Relaxed point defects in Sn2SeS (Pmc21)

Each is one defect in a periodic cell, named by the atoms that it adds and removes. Nearby atoms may have rearranged, and its site needn't be the most stable one. Unless it was free, the lattice is the bulk crystal's, which may come from another functional.

One S vacancy (S11Se12Sn24, charge +2), relaxed in r2SCAN+rVV10:
47
Lattice="-4.0343 9.0757 0 -12.1029 0 0 0 -4.5378 11.3389" pbc="T T T"
Sn -4.103 4.978 0.02
Sn -12.216 5.065 0.013
Sn -4.092 0.443 0.062
Sn -9.982 2.004 2.138
Sn -5.976 6.217 2.602
Sn -10.058 6.225 2.653
Sn -6.029 1.633 2.781
Sn -1.926 1.614 2.777
Sn -14.07 6.112 2.774
Se -11.972 -0.994 2.934
Se -8.058 -0.972 2.873
Se -3.94 -0.971 2.859
Se -3.952 3.51 2.929
Se -12.016 3.595 2.95
Se -7.946 3.645 2.993
S -5.925 5.948 5.28
S -10.139 6.048 5.333
S -6.041 1.188 5.378
S -1.963 1.2 5.379
S -14.074 5.777 5.402
Sn -12.386 -0.786 5.644
Sn -7.787 -0.767 5.611
Sn -4.024 -0.459 5.671
Sn -12.065 4.123 5.726
Sn -4.015 4.06 5.673
Sn -8.061 4.38 5.779
Sn -10.096 -1.714 8.418
Sn -14.123 2.832 8.417
Sn -6.08 2.833 8.399
Sn -6.057 -1.633 8.49
Sn -1.999 -1.636 8.485
Sn -10.082 2.895 8.483
Se -8.151 0.94 8.569
Se -4.097 0.916 8.578
Se -12.11 0.96 8.6
Se -12.129 5.454 8.556
Se -8.106 5.549 8.578
Se -4.103 5.468 8.574
S -14.198 3.206 11.02
S -6.138 3.237 11.019
S -6.137 -1.286 11.056
S -2.076 -1.263 11.054
S -10.166 -1.231 11.1
S -10.142 3.25 11.069
Sn -12.185 -4.155 11.302
Sn -8.139 -4.152 11.29
Sn -8.089 0.499 11.324

One S vacancy (S11Se12Sn24), relaxed in r2SCAN+rVV10:
47
Lattice="-4.0343 9.0757 0 -12.1029 0 0 0 -4.5378 11.3389" pbc="T T T"
Sn -4.1 0.444 0.022
Sn -12.16 0.463 0.019
Sn -8.195 0.51 0.021
Sn -6.003 1.61 2.748
Sn -1.927 1.619 2.747
Sn -14.07 6.083 2.73
Sn -9.985 6.116 2.738
Sn -6.049 6.046 2.793
Se -12.032 -1.085 2.938
Se -7.972 -1.079 2.858
Se -3.91 -1.019 2.877
Se -11.937 3.481 2.903
Se -3.94 3.511 2.895
Sn -10.043 1.41 2.982
Se -8.02 3.466 2.976
S -6.03 1.27 5.33
S -1.897 1.332 5.326
S -14.092 5.83 5.331
S -10.031 5.911 5.338
S -6.046 5.761 5.367
Sn -8.218 -0.278 5.505
Sn -3.988 -0.433 5.643
Sn -11.803 -0.17 5.56
Sn -12.088 4.14 5.651
Sn -8.094 4.137 5.738
Sn -4.028 4.068 5.681
Sn -10.108 -1.627 8.416
Sn -6.088 -1.62 8.401
Sn -1.996 -1.634 8.39
Sn -14.125 2.908 8.428
Sn -6.07 2.902 8.437
Se -4.093 0.972 8.55
Sn -10.102 2.983 8.495
Se -12.163 5.511 8.535
Se -12.133 1.002 8.559
Se -8.16 1.008 8.55
Se -8.13 5.533 8.553
Se -4.082 5.501 8.553
S -10.166 -1.314 11.021
S -6.153 -1.281 11.009
S -2.074 -1.266 10.998
S -6.127 3.245 11.029
S -14.203 3.261 11.021
S -10.161 3.296 11.075
Sn -12.161 0.438 11.33
Sn -8.171 0.42 11.336
Sn -4.108 0.441 11.318

One S vacancy (S11Se12Sn24, charge -2), loosely relaxed in r2SCAN+rVV10:
47
Lattice="-4.0343 9.0757 0 -12.1029 0 0 0 -4.5378 11.3389" pbc="T T T"
Sn -4.117 0.429 0.012
Sn -12.13 0.616 0.044
Sn -4.148 4.945 0.027
Sn -8.201 0.532 0.062
Sn -10.038 1.578 2.713
Sn -10.042 6.012 2.735
Sn -6.05 1.549 2.759
Se -12.07 3.5 2.822
Se -4.035 3.467 2.841
Sn -14.177 6.148 2.774
Se -3.984 -1.036 2.91
Sn -2.001 1.5 2.856
Se -7.973 3.511 2.898
Se -12.035 7.904 2.875
Sn -5.957 6.201 2.955
Se -11.952 -0.912 3.349
S -6.127 1.248 5.332
S -14.077 5.658 5.33
S -10.076 5.677 5.315
Sn -10.723 0.683 5.377
S -2.219 1.481 5.388
S -6.111 5.691 5.439
Sn -8.133 -0.711 5.602
Sn -12.115 3.866 5.57
Sn -4.018 3.862 5.616
Sn -8.104 3.993 5.633
Sn -4.068 -0.34 5.687
Sn -10.086 -1.585 8.334
Sn -6.108 -1.664 8.369
Sn -2.058 -1.636 8.393
Se -8.121 0.998 8.55
Sn -14.135 2.939 8.454
Sn -10.105 2.956 8.481
Sn -6.043 2.955 8.459
Se -8.148 5.441 8.548
Se -12.188 0.969 8.55
Se -4.099 0.992 8.591
Se -12.18 5.489 8.599
Se -4.064 5.566 8.583
S -6.172 -1.277 11.012
S -2.121 -1.271 11.002
S -10.176 -1.152 10.965
S -10.161 3.221 11.069
S -6.099 3.322 11.064
S -14.235 3.356 11.067
Sn -8.146 0.529 11.308
Sn -12.209 0.555 11.286

One S vacancy (S11Se12Sn24, charge -1, atomic moments summing to 0.5 μB), relaxed in r2SCAN+rVV10:
47
Lattice="-4.0343 9.0757 0 -12.1029 0 0 0 -4.5378 11.3389" pbc="T T T"
Sn -4.109 0.444 0.027
Sn -8.208 0.541 0.037
Sn -12.15 0.579 0.025
Sn -4.137 4.972 0.007
Sn -6.04 1.584 2.735
Sn -14.107 6.077 2.741
Sn -9.998 6.059 2.742
Sn -1.969 1.556 2.824
Se -3.939 -1.02 2.905
Sn -10.052 1.485 2.864
Se -11.999 3.496 2.853
Se -4.001 3.478 2.859
Sn -6.007 6.104 2.899
Se -12.026 7.93 2.853
Se -8.011 3.488 2.953
Se -11.973 -1.038 3.149
S -6.082 1.245 5.319
S -14.072 5.671 5.329
S -10.065 5.809 5.334
S -2.098 1.464 5.371
S -6.063 5.709 5.42
Sn -8.105 -0.53 5.535
Sn -11.18 0.311 5.461
Sn -3.997 3.9 5.637
Sn -12.089 3.987 5.581
Sn -3.984 -0.362 5.672
Sn -8.088 4.078 5.703
Sn -10.122 -1.593 8.361
Sn -6.102 -1.63 8.389
Sn -2.031 -1.619 8.392
Se -8.165 1.005 8.537
Sn -14.14 2.946 8.461
Sn -6.071 2.943 8.462
Sn -10.12 2.999 8.511
Se -12.178 0.995 8.57
Se -4.108 1.002 8.585
Se -12.177 5.513 8.557
Se -8.148 5.501 8.559
Se -4.089 5.536 8.566
S -6.169 -1.261 11.007
S -2.106 -1.264 11.005
S -10.186 -1.229 10.998
S -14.227 3.336 11.055
S -10.164 3.266 11.088
S -6.116 3.299 11.057
Sn -12.19 0.501 11.306
Sn -8.174 0.49 11.305

One S vacancy (S11Se12Sn24, charge +1, atomic moments summing to 0.5 μB), relaxed in r2SCAN+rVV10:
47
Lattice="-4.0343 9.0757 0 -12.1029 0 0 0 -4.5378 11.3389" pbc="T T T"
Sn -12.182 0.417 0
Sn -4.106 0.434 0.025
Sn -4.11 4.98 -0.001
Sn -1.965 1.666 2.701
Sn -14.118 6.111 2.747
Sn -10.034 6.191 2.656
Sn -6.039 1.582 2.781
Sn -6.06 6.073 2.765
Se -12.087 -1.088 2.925
Se -8.044 -1.026 2.884
Se -3.918 -0.99 2.852
Sn -10.123 1.642 2.888
Se -3.993 3.504 2.915
Se -12.011 3.611 2.858
Se -8.047 3.495 3.037
S -1.855 1.355 5.311
S -10.101 6.018 5.321
Sn -11.668 0.099 5.399
S -5.952 1.149 5.369
S -14.099 5.783 5.359
S -6.031 5.805 5.362
Sn -7.719 -0.771 5.634
Sn -3.847 -0.461 5.632
Sn -12.105 4.132 5.644
Sn -4.037 4.066 5.702
Sn -8.079 4.234 5.79
Sn -10.131 -1.653 8.406
Sn -2.001 -1.634 8.417
Sn -14.143 2.878 8.443
Sn -6.086 2.856 8.422
Sn -6.076 -1.637 8.491
Se -12.145 0.97 8.514
Sn -10.11 2.949 8.498
Se -4.108 0.941 8.56
Se -8.169 0.974 8.551
Se -12.164 5.484 8.557
Se -8.134 5.53 8.569
Se -4.108 5.476 8.568
S -10.178 -1.307 11.025
S -2.087 -1.28 11.023
S -14.219 3.223 11.032
S -6.141 3.237 11.017
S -6.169 -1.288 11.054
S -10.183 3.276 11.082
Sn -8.198 -4.077 11.334
Sn -12.173 0.447 11.295
Sn -8.177 0.444 11.311

One S vacancy (S11Se12Sn24, charge +2), relaxed in HSE06:
47
Lattice="-4.0343 9.0757 0 -12.1029 0 0 0 -4.5378 11.3389" pbc="T T T"
Sn -4.103 4.971 -0.001
Sn -4.09 0.435 0.065
Sn -9.983 2.012 2.136
Sn -5.972 6.224 2.623
Sn -10.049 6.228 2.665
Sn -6.036 1.643 2.784
Sn -1.922 1.606 2.772
Sn -14.072 6.125 2.784
Se -11.978 -0.987 2.941
Se -8.03 -0.976 2.895
Se -3.94 -0.957 2.866
Se -3.941 3.516 2.904
Se -12.023 3.609 2.934
Se -7.95 3.664 2.98
S -5.917 5.964 5.289
S -10.147 6.061 5.331
S -6.039 1.189 5.377
S -1.967 1.2 5.374
S -14.076 5.795 5.398
Sn -12.397 -0.785 5.639
Sn -7.774 -0.768 5.614
Sn -4.01 4.079 5.646
Sn -4.027 -0.466 5.677
Sn -12.077 4.152 5.711
Sn -8.059 4.42 5.77
Sn -10.099 -1.725 8.416
Sn -14.111 2.816 8.436
Sn -6.091 2.816 8.427
Sn -6.052 -1.634 8.499
Sn -2.006 -1.639 8.496
Sn -10.085 2.894 8.499
Se -12.089 0.936 8.576
Se -8.17 0.922 8.562
Se -4.098 0.916 8.564
Se -12.137 5.444 8.555
Se -4.105 5.447 8.57
Se -8.101 5.539 8.581
S -14.209 3.202 11.022
S -6.137 3.231 11.031
S -6.137 -1.299 11.062
S -2.084 -1.276 11.058
S -10.16 -1.23 11.098
S -10.137 3.237 11.071
Sn -12.189 -4.159 11.309
Sn -8.134 -4.175 11.288
Sn -12.233 0.522 11.334
Sn -8.07 0.499 11.32

One S vacancy (S11Se12Sn24, charge +1, atomic moments summing to 0.5 μB), relaxed in HSE06:
47
Lattice="-4.0343 9.0757 0 -12.1029 0 0 0 -4.5378 11.3389" pbc="T T T"
Sn -12.183 0.415 0
Sn -4.101 0.428 0.029
Sn -1.967 1.672 2.701
Sn -10.037 6.198 2.662
Sn -6.042 1.588 2.779
Se -12.003 3.615 2.848
Sn -14.112 6.116 2.757
Sn -6.051 6.078 2.783
Se -12.079 -1.067 2.93
Se -8.039 -1.006 2.902
Se -3.916 -0.978 2.856
Sn -10.125 1.644 2.895
Se -3.989 3.517 2.899
Se -8.052 3.509 3.034
S -1.857 1.363 5.305
S -10.109 6.033 5.319
Sn -11.681 0.101 5.394
S -5.943 1.145 5.361
S -14.094 5.796 5.364
S -6.028 5.815 5.372
Sn -7.71 -0.772 5.646
Sn -3.841 -0.465 5.633
Sn -12.106 4.147 5.632
Sn -4.033 4.079 5.688
Sn -8.076 4.26 5.79
Sn -10.128 -1.66 8.413
Sn -2.005 -1.643 8.436
Sn -6.091 2.849 8.432
Sn -14.142 2.87 8.45
Sn -6.077 -1.645 8.5
Se -4.114 0.932 8.549
Se -12.143 0.956 8.499
Se -8.177 0.964 8.541
Sn -10.117 2.946 8.498
Se -12.165 5.472 8.552
Se -8.139 5.517 8.582
Se -4.107 5.462 8.565
S -10.183 -1.307 11.023
S -2.098 -1.294 11.033
S -14.227 3.218 11.03
S -6.144 3.228 11.018
S -6.164 -1.299 11.056
S -10.176 3.265 11.076
Sn -8.195 -4.085 11.33
Sn -12.184 0.437 11.281
Sn -8.174 0.431 11.293
Sn -4.107 0.437 11.322

One S vacancy (S11Se12Sn24), relaxed in HSE06:
47
Lattice="-4.0343 9.0757 0 -12.1029 0 0 0 -4.5378 11.3389" pbc="T T T"
Sn -4.1 0.431 0.018
Sn -12.161 0.453 0.026
Sn -8.187 0.493 0.016
Sn -14.06 6.091 2.748
Sn -9.993 6.123 2.747
Sn -6.001 1.621 2.753
Sn -1.929 1.627 2.757
Sn -6.041 6.055 2.795
Se -7.971 -1.055 2.868
Se -3.911 -1.01 2.876
Sn -10.043 1.415 2.948
Se -11.939 3.488 2.897
Se -3.936 3.528 2.881
Se -12.022 -1.069 2.951
Se -8.013 3.486 2.989
S -6.034 1.282 5.33
S -1.892 1.335 5.329
S -14.1 5.848 5.336
S -10.024 5.906 5.338
S -6.048 5.763 5.361
Sn -8.214 -0.266 5.507
Sn -3.99 -0.424 5.635
Sn -11.807 -0.16 5.561
Sn -12.101 4.163 5.63
Sn -8.091 4.142 5.748
Sn -4.02 4.078 5.673
Sn -10.103 -1.632 8.417
Sn -6.091 -1.627 8.408
Sn -2 -1.644 8.399
Sn -14.124 2.897 8.442
Sn -6.073 2.896 8.447
Se -12.129 0.986 8.546
Se -8.166 0.999 8.532
Se -4.098 0.962 8.538
Sn -10.105 2.979 8.502
Se -12.166 5.498 8.536
Se -8.132 5.518 8.569
Se -4.079 5.486 8.561
S -10.167 -1.322 11.018
S -6.15 -1.291 11.012
S -2.083 -1.282 11.005
S -6.129 3.238 11.031
S -14.207 3.254 11.026
S -10.158 3.28 11.072
Sn -12.167 0.426 11.32
Sn -8.167 0.418 11.318
Sn -4.107 0.439 11.303

One S vacancy (S11Se12Sn24, charge -1, atomic moments summing to 0.5 μB), relaxed in HSE06:
47
Lattice="-4.0343 9.0757 0 -12.1029 0 0 0 -4.5378 11.3389" pbc="T T T"
Sn -4.111 0.436 0.025
Sn -8.196 0.527 0.033
Sn -12.155 0.562 0.035
Sn -6.043 1.587 2.748
Sn -10.003 6.068 2.747
Sn -10.046 1.498 2.837
Sn -1.982 1.562 2.836
Sn -14.106 6.09 2.751
Se -7.988 -1.128 2.861
Se -3.934 -1.014 2.892
Se -12.001 3.503 2.853
Se -3.999 3.494 2.862
Sn -5.994 6.113 2.893
Se -8.002 3.511 2.966
Se -11.967 -1.01 3.145
S -6.09 1.267 5.325
S -14.057 5.688 5.329
S -10.074 5.811 5.331
S -2.099 1.47 5.369
S -6.069 5.712 5.409
Sn -8.092 -0.522 5.534
Sn -11.168 0.332 5.455
Sn -3.991 -0.343 5.649
Sn -3.991 3.92 5.641
Sn -12.09 3.989 5.577
Sn -8.094 4.088 5.712
Sn -10.122 -1.598 8.365
Sn -6.105 -1.642 8.404
Sn -2.035 -1.627 8.414
Se -8.168 0.992 8.523
Sn -14.136 2.925 8.47
Sn -6.08 2.936 8.464
Sn -10.119 2.989 8.515
Se -12.171 0.979 8.559
Se -4.118 0.99 8.565
Se -12.183 5.497 8.556
Se -8.153 5.489 8.574
Se -4.084 5.518 8.579
S -6.165 -1.272 11.012
S -2.109 -1.28 11.024
S -10.196 -1.24 10.991
S -14.227 3.334 11.052
S -10.158 3.254 11.081
S -6.124 3.288 11.053
Sn -4.131 0.429 11.332
Sn -12.2 0.491 11.302
Sn -8.172 0.475 11.294

One S vacancy (S11Se12Sn24, charge -2), loosely relaxed in HSE06:
47
Lattice="-4.0343 9.0757 0 -12.1029 0 0 0 -4.5378 11.3389" pbc="T T T"
Sn -4.126 0.422 0.009
Sn -12.139 0.594 0.046
Sn -4.145 4.934 0.018
Sn -8.189 0.522 0.065
Sn -10.019 1.589 2.699
Sn -10.039 6.026 2.748
Sn -6.05 1.555 2.765
Se -12.057 3.507 2.827
Sn -14.178 6.156 2.784
Se -3.967 -1.028 2.898
Sn -2.004 1.513 2.86
Se -7.96 3.537 2.908
Se -4.029 3.478 2.858
Se -12.032 7.913 2.87
Sn -5.934 6.208 2.958
Se -11.93 -0.876 3.34
S -6.129 1.279 5.329
S -14.067 5.676 5.331
S -10.075 5.674 5.317
Sn -10.732 0.716 5.409
S -2.222 1.497 5.376
S -6.12 5.689 5.43
Sn -8.111 -0.699 5.594
Sn -12.118 3.878 5.575
Sn -4.005 3.887 5.622
Sn -8.107 3.997 5.64
Sn -4.075 -0.314 5.663
Sn -10.097 -1.582 8.334
Sn -6.11 -1.677 8.388
Sn -2.058 -1.643 8.417
Se -12.194 0.959 8.548
Se -8.119 0.977 8.524
Sn -14.137 2.919 8.461
Sn -10.108 2.934 8.482
Sn -6.058 2.948 8.459
Se -4.117 0.982 8.577
Se -8.153 5.424 8.559
Se -12.194 5.477 8.594
Se -4.06 5.544 8.594
S -6.173 -1.286 11.018
S -2.127 -1.294 11.024
S -10.19 -1.175 10.953
S -10.159 3.208 11.057
S -6.116 3.309 11.056
S -14.229 3.36 11.058
Sn -12.22 0.53 11.274
Sn -8.153 0.506 11.29
